Relaxed surfaces of Cs2SrCdI6 (P21/c)

Miller indices refer to the conventional cell with roughly a = 9.4 Å, b = 17.6 Å, c = 10.5 Å, beta = 90.0°. A slab's termination, or an adsorbate's site, needn't be the most stable one. Unless it was free, the lattice is the bulk crystal's, which may come from another functional.

A (100) slab (8 Cd, 16 Cs, 48 I and 8 Sr atoms), relaxed in r2SCAN+rVV10:
80
Lattice="10.4044 0 0 0 17.4774 0 0 0 33.3039" pbc="T T F"
I 8.004 3.08 7.813
I 2.802 5.659 7.813
I 0.661 10.233 8.105
I 5.864 15.983 8.105
I 6.895 8.815 8.231
I 1.693 17.401 8.231
Cs 4.422 11.587 8.289
Cs 9.624 14.629 8.289
Cd 6.95 0.918 9.052
Cd 1.747 7.821 9.052
Cs 0.794 3.06 10.167
Cs 5.996 5.679 10.167
Sr 8.749 9.866 10.571
I 7.297 12.718 10.644
I 2.095 13.499 10.644
Sr 3.547 16.35 10.571
I 4.833 1.926 10.738
I 10.035 6.813 10.738
I 3.629 8.827 10.956
I 8.832 17.389 10.956
I 8.304 3.905 12.889
I 3.102 4.834 12.889
I 1.805 0.039 13.169
I 7.007 8.7 13.169
I 0.275 10.613 13.242
Cs 4.453 11.801 13.233
Cs 9.655 14.415 13.233
I 5.477 15.603 13.242
Sr 6.833 1.117 13.267
Sr 1.631 7.622 13.267
Cs 0.767 3.034 15.348
Cs 5.969 5.704 15.348
Cd 8.662 9.677 15.437
Cd 3.46 16.539 15.437
I 3.498 8.792 15.616
I 7.476 12.298 15.566
I 2.274 13.918 15.566
I 8.7 17.425 15.616
I 4.802 1.801 15.718
I 10.004 6.938 15.718
I 0.393 10.539 17.586
I 5.595 15.677 17.586
I 1.697 0.053 17.688
I 8.123 3.559 17.738
I 2.921 5.179 17.738
I 6.899 8.686 17.688
Cd 6.937 0.938 17.867
Cd 1.735 7.801 17.867
Cs 4.428 11.773 17.956
Cs 9.63 14.443 17.956
Sr 8.766 9.856 20.036
Sr 3.564 16.36 20.036
I 4.92 1.874 20.062
Cs 0.742 3.062 20.071
Cs 5.944 5.676 20.071
I 10.122 6.864 20.062
I 3.39 8.777 20.135
I 8.593 17.439 20.135
I 7.296 12.643 20.415
I 2.093 13.573 20.415
I 1.566 0.088 22.347
I 6.768 8.65 22.347
I 0.362 10.664 22.566
I 5.564 15.552 22.566
Sr 6.85 1.127 22.733
I 8.302 3.979 22.66
I 3.1 4.76 22.66
Sr 1.648 7.611 22.733
Cs 4.401 11.798 23.137
Cs 9.603 14.418 23.137
Cd 8.65 9.657 24.252
Cd 3.448 16.559 24.252
Cs 0.773 2.849 25.015
Cs 5.975 5.89 25.015
I 8.704 0.076 25.073
I 3.502 8.662 25.073
I 4.534 1.494 25.199
I 9.736 7.245 25.199
I 7.595 11.819 25.491
I 2.393 14.397 25.491

A (10-1) slab (8 Cd, 16 Cs, 48 I and 8 Sr atoms), relaxed in r2SCAN+rVV10 with the first 32 atoms held:
80
Lattice="14.0565 0 0 0 17.4774 0 0 0 29.8061" pbc="T T F"
I 5.212 6.861 12.316
I 12.445 1.784 12.663
Cd 1.379 0.939 12.845
I 1.337 8.729 12.803
I 8.533 0.095 12.92
Sr 8.375 7.617 12.924
Sr 4.346 9.861 13.382
I 4.189 17.383 13.385
I 11.384 8.748 13.502
Cd 11.343 16.538 13.46
I 0.277 15.694 13.642
I 7.51 10.617 13.989
I 10.409 13.941 14.264
I 3.238 12.656 14.415
Cs 13.558 11.775 14.536
Cs 6.586 14.506 14.614
Cs 2.288 5.768 15.192
Cs 9.372 3.037 15.27
I 5.636 3.917 15.391
I 12.521 5.202 15.542
I 1.364 1.878 15.817
I 8.597 6.955 16.164
I 11.546 0.009 16.304
Cd 11.587 7.8 16.346
Sr 4.527 1.122 16.425
I 4.685 8.644 16.421
I 0.341 8.833 16.886
Sr 0.498 16.355 16.882
Cd 7.495 9.678 16.961
I 7.536 17.468 17.003
I 10.485 10.523 17.143
I 3.662 15.599 17.49
Cs 9.78 5.682 8.193
Cs 2.854 3.183 8.289
I 13.206 3.916 8.296
I 5.932 5.462 8.305
I 9.3 1.7 8.449
I 2.331 7.431 8.759
I 5.267 0.148 9.119
I 12.246 8.542 9.298
Sr 12.271 1.148 9.524
Cd 5.177 7.906 9.6
I 8.066 8.754 9.842
Sr 8.126 16.521 9.921
I 1.209 0.038 9.971
Cd 0.781 9.431 10.054
I 4.354 10.611 10.19
I 0.253 12.149 10.435
I 11.314 15.614 10.408
I 7.127 13.686 10.856
Cs 3.358 14.458 10.852
Cs 10.393 11.685 10.966
Cs 6.073 2.992 11.588
Cs 13.164 5.728 11.71
I 9.429 4.783 11.883
I 2.27 3.57 12.047
I 6.603 12.309 17.76
I 13.501 13.521 17.923
Cs 9.766 14.466 18.096
Cs 2.801 11.731 18.218
Cs 12.538 2.946 18.84
I 1.746 4.947 18.95
Cs 5.516 5.72 18.954
I 8.621 3.41 19.371
I 11.616 6.875 19.398
I 4.519 1.872 19.616
Cd 8.092 0.693 19.752
I 7.664 8.777 19.836
Sr 0.748 7.782 19.885
I 0.807 0.015 19.964
Cd 3.697 16.644 20.206
Sr 10.66 9.887 20.282
I 10.684 17.281 20.508
I 3.607 8.887 20.687
I 6.542 16.17 21.048
I 13.63 10.438 21.357
Cs 6.019 11.922 21.517
I 9.724 12.654 21.51
I 2.942 14.201 21.501
Cs 13.15 14.421 21.613

A (101) slab (8 Cd, 16 Cs, 48 I and 8 Sr atoms), relaxed in r2SCAN+rVV10 with the first 32 atoms held:
80
Lattice="14.0672 0 0 0 17.4774 0 0 0 29.7735" pbc="T T F"
I 2.785 10.523 12.375
I 9.493 15.599 12.612
I 13.63 17.383 12.746
I 6.495 8.748 12.924
Sr 13.648 9.861 12.903
Cd 6.533 16.538 12.879
I 3.721 0.009 13.351
Sr 10.636 1.122 13.372
Cd 3.683 7.8 13.396
I 10.654 8.644 13.529
I 0.724 6.861 13.664
I 7.432 1.784 13.9
I 4.573 5.202 14.249
I 11.77 3.917 14.378
Cs 1.434 2.971 14.524
Cs 8.395 5.702 14.587
Cs 5.673 11.775 15.187
Cs 12.634 14.506 15.249
I 2.297 13.56 15.396
I 9.494 12.275 15.524
I 6.636 15.694 15.873
I 13.343 10.617 16.11
I 3.413 8.833 16.245
Cd 10.384 9.678 16.377
Sr 3.431 16.355 16.401
I 10.346 17.468 16.423
I 7.572 8.729 16.849
Cd 7.534 0.939 16.895
Sr 0.419 7.617 16.871
I 0.437 0.095 17.027
I 4.574 1.878 17.162
I 11.282 6.955 17.399
Cs 12.123 11.781 8.181
I 8.848 13.681 8.28
Cs 5.092 14.313 8.309
I 1.778 12.362 8.435
I 5.253 10.224 8.465
I 12.86 16.082 8.578
I 9.655 8.904 9.242
I 2.719 17.326 9.181
Sr 9.785 16.454 9.524
Cd 2.627 9.839 9.565
I 13.993 8.77 9.733
Sr 6.762 7.722 9.922
I 6.748 0.003 10.037
Cd 0.141 0.704 10.015
I 10.795 1.941 10.228
I 3.57 6.917 10.422
I 0.695 3.409 10.48
I 7.863 4.902 10.787
Cs 4.551 3.002 10.941
Cs 11.658 5.742 10.863
Cs 1.864 14.487 11.639
Cs 8.848 11.731 11.716
I 12.575 12.678 11.868
I 5.664 13.889 12.052
I 8.404 3.588 17.722
I 1.493 4.799 17.905
Cs 12.204 2.991 18.134
Cs 5.219 5.747 18.058
Cs 9.516 14.475 18.832
Cs 2.41 11.735 18.91
I 6.205 12.576 18.987
I 13.372 14.068 19.293
I 10.498 10.56 19.352
I 3.272 15.536 19.546
I 7.319 17.475 19.736
Cd 13.926 16.773 19.758
Sr 7.306 9.756 19.851
I 0.075 8.707 20.041
Sr 4.282 1.023 20.25
Cd 11.44 7.638 20.209
I 4.413 8.574 20.532
I 11.348 0.152 20.593
I 1.207 1.396 21.195
I 12.289 5.115 21.339
I 8.814 7.253 21.309
Cs 8.976 3.164 21.464
I 5.22 3.797 21.494
Cs 1.944 5.697 21.592
